Relaxed structures: Pm-3n V3Sn(100) on P-421c Pd4S(001)

1 cell of V3Sn(100) on 1 of Pd4S(001), with [001] along [100]; the film is strained by +4.2% and +4.2% in the plane and −3.2% along its normal. The learned potential PET-MAD placed the film on the substrate, for up to three pairs of terminations. DFT then relaxed up to 6 Å on each side of the interface, with the rest of the substrate held and the rest of the film rigid, and the same atoms of each slab alone.

The interface (20 Pd, 5 S, 5 Sn and 15 V atoms), relaxed in r2SCAN+rVV10:
45
Lattice="5.1356 0 0 0 5.1356 0 0 0 38.4" pbc="T T F"
S 2.581 2.565 6.79
Pd 3.725 0.751 7.616
Pd 1.427 4.378 7.606
Pd 1.153 1.764 8.448
Pd 4.003 3.361 8.454
S 0.001 0.001 9.491
Pd 3.299 1.227 10.324
Pd 1.836 3.902 10.318
Pd 0.748 1.368 11.338
Pd 4.386 3.766 11.341
S 2.568 2.568 12.209
Pd 3.76 0.757 13.091
Pd 1.376 4.378 13.091
Pd 1.192 1.81 14.127
Pd 3.944 3.325 14.127
S 5.067 0.069 15.006
Pd 1.775 3.993 15.767
Pd 3.281 1.27 15.945
Pd 0.662 1.626 16.913
Pd 4.349 4.084 17.212
S 2.587 2.688 17.668
Pd 1.614 4.722 18.367
Pd 3.991 1.305 19.013
Pd 1.417 2.032 19.791
Pd 4.824 4.132 20.192
V 2.478 4.654 20.59
Sn 3.531 2.026 21.664
V 0.956 0.69 21.983
V 1.014 3.22 22.114
V 3.448 4.592 22.953
V 2.191 2.029 24.235
V 4.914 2.037 24.156
Sn 0.935 4.616 24.35
V 3.511 4.591 25.427
V 1.04 0.824 26.639
Sn 3.611 2.034 26.641
V 1.041 3.243 26.638
V 3.625 4.604 27.909
V 2.339 2.038 29.035
V 4.913 2.036 29.022
Sn 1.057 4.602 29.009
V 3.623 4.603 30.166
V 1.071 1.072 31.208
V 1.074 2.993 31.204
Sn 3.638 2.036 31.629

The strained slab of Pm-3n V3Sn(100) alone (5 Sn and 15 V atoms), relaxed in r2SCAN+rVV10:
20
Lattice="5.1356 0 0 0 5.1356 0 0 0 24" pbc="T T F"
V 3.274 4.635 6.607
Sn 3.941 2.067 7.342
V 1.333 0.786 7.689
V 1.333 3.349 7.689
V 3.658 4.635 8.675
V 2.346 2.067 9.774
V 5.068 2.067 9.99
Sn 1.144 4.635 10.02
V 3.739 4.634 11.157
V 0.946 0.857 12.312
Sn 3.517 2.066 12.313
V 0.947 3.276 12.31
V 3.531 4.636 13.581
V 2.245 2.071 14.707
V 4.819 2.068 14.694
Sn 0.963 4.635 14.682
V 3.529 4.635 15.839
V 0.977 1.105 16.881
V 0.98 3.025 16.876
Sn 3.544 2.069 17.302

The interface (20 Pd, 5 S, 5 Sn and 15 V atoms), relaxed in r2SCAN+rVV10:
45
Lattice="5.1356 0 0 0 5.1356 0 0 0 38.4" pbc="T T F"
Pd 1.194 1.847 6.942
Pd 3.968 3.285 6.954
S 0.015 0 7.561
Pd 3.381 1.124 8.48
Pd 1.77 3.993 8.492
Pd 0.793 1.371 9.586
Pd 4.358 3.753 9.596
S 2.569 2.567 10.46
Pd 3.763 0.766 11.326
Pd 1.383 4.374 11.329
Pd 1.192 1.81 12.36
Pd 3.944 3.325 12.36
S 0 0 13.242
Pd 3.325 1.192 14.124
Pd 1.81 3.944 14.124
Pd 0.751 1.402 15.109
Pd 4.438 3.87 15.452
S 2.513 2.607 15.948
Pd 1.89 4.604 16.785
Pd 3.958 1.291 17.023
Pd 1.317 1.955 17.927
Pd 4.77 4.136 18.276
Pd 2.416 4.59 19.421
Pd 3.434 2.014 19.601
S 0.45 0.7 19.803
V 0.699 2.974 20.463
V 1.891 0.822 21.771
V 4.415 0.789 21.809
Sn 3.197 3.407 21.781
V 0.607 3.129 22.853
V 3.17 1.804 24.026
Sn 0.606 0.587 24.16
V 3.163 4.545 24.243
V 0.599 3.176 25.343
V 1.961 0.444 26.509
V 4.38 0.446 26.508
Sn 3.171 3.016 26.511
V 0.605 3.03 27.779
Sn 0.604 0.461 28.879
V 3.175 1.744 28.905
V 3.173 4.317 28.892
V 0.604 3.028 30.036
V 2.209 0.476 31.078
V 4.13 0.478 31.074
Sn 3.173 3.042 31.499

The interface (20 Pd, 5 S, 5 Sn and 15 V atoms), relaxed in r2SCAN+rVV10:
45
Lattice="5.1356 0 0 0 5.1356 0 0 0 38.4" pbc="T T F"
Pd 3.708 0.777 7.058
Pd 1.426 4.351 7.056
Pd 1.223 1.835 7.913
Pd 3.909 3.294 7.913
S 0 5.132 8.694
Pd 3.316 1.217 9.715
Pd 1.822 3.913 9.715
Pd 0.754 1.359 10.725
Pd 4.383 3.774 10.727
S 2.568 2.567 11.6
Pd 3.76 0.757 12.472
Pd 1.376 4.378 12.472
Pd 1.192 1.81 13.507
Pd 3.944 3.325 13.507
S 0 0 14.389
Pd 1.816 3.968 15.23
Pd 3.348 1.203 15.27
Pd 0.765 1.444 16.327
Pd 4.387 3.812 16.331
S 2.63 2.545 17.108
Pd 1.497 4.426 17.967
Pd 3.83 0.8 18.145
Pd 4.087 3.277 19.183
Pd 1.494 2.068 19.355
S 0.206 0.011 19.816
V 2.568 5.006 20.45
Sn 2.924 2.469 21.608
V 0.315 1.255 21.746
V 0.365 3.733 21.694
V 2.685 5.057 22.761
V 1.35 2.478 23.909
V 4.073 2.479 24.125
Sn 0.139 5.04 24.073
V 2.729 5.058 25.253
V 5.113 1.273 26.41
Sn 2.549 2.482 26.412
V 5.114 3.692 26.408
V 2.563 5.052 27.679
V 1.277 2.487 28.805
V 3.85 2.484 28.793
Sn 5.13 5.051 28.78
V 2.561 5.051 29.937
V 0.009 1.521 30.979
V 0.011 3.441 30.974
Sn 2.576 2.485 31.4
